Relaxed structures: Fm-3m LaSe(100) on P63/mcm Ta5N6(0001)

6 cells of LaSe(100) on 5 of Ta5N6(0001), with [01-1] along [1-100]; the film is strained by +4.2% and +0.2% in the plane and −0.6% along its normal. The learned potential PET-MAD placed the film on the substrate, for up to three pairs of terminations. DFT then relaxed up to 6 Å on each side of the interface, with the rest of the substrate held and the rest of the film rigid, and the same atoms of each slab alone.

The strained slab of Fm-3m LaSe(100) alone (24 La and 24 Se atoms), relaxed in r2SCAN+rVV10:
48
Lattice="0 8.9633 0 -12.9374 -4.4817 0 0 0 22.4" pbc="T T F"
Se -10.756 -3.015 6.528
Se -10.756 1.466 6.528
Se -6.443 1.466 6.528
Se -2.131 1.466 6.528
Se -6.443 5.948 6.528
Se -2.131 5.948 6.528
La -12.912 -0.775 6.82
La -8.599 -0.775 6.82
La -4.287 -0.775 6.82
La -12.912 3.707 6.82
La -8.599 3.707 6.82
La -4.287 3.707 6.82
La -10.756 -3.016 9.652
Se -12.912 -0.775 9.717
Se -8.6 -0.775 9.717
Se -4.287 -0.775 9.717
La -10.756 1.466 9.652
La -6.443 1.466 9.652
La -2.131 1.466 9.652
Se -12.912 3.707 9.717
Se -8.6 3.707 9.717
Se -4.287 3.707 9.717
La -6.443 5.947 9.652
La -2.131 5.947 9.652
Se -10.756 -3.017 12.682
La -12.912 -0.775 12.715
La -8.599 -0.775 12.715
La -4.287 -0.775 12.715
Se -10.756 1.465 12.682
Se -6.443 1.465 12.682
Se -2.131 1.465 12.682
La -12.912 3.706 12.715
La -8.599 3.706 12.715
La -4.287 3.706 12.715
Se -6.443 5.947 12.682
Se -2.131 5.947 12.682
La -10.756 -3.016 15.561
La -10.756 1.466 15.561
La -6.443 1.466 15.561
La -2.131 1.466 15.561
La -6.443 5.947 15.561
La -2.131 5.947 15.561
Se -12.91 -0.777 15.834
Se -8.597 -0.777 15.834
Se -4.285 -0.777 15.834
Se -12.91 3.705 15.834
Se -8.597 3.705 15.834
Se -4.285 3.705 15.834
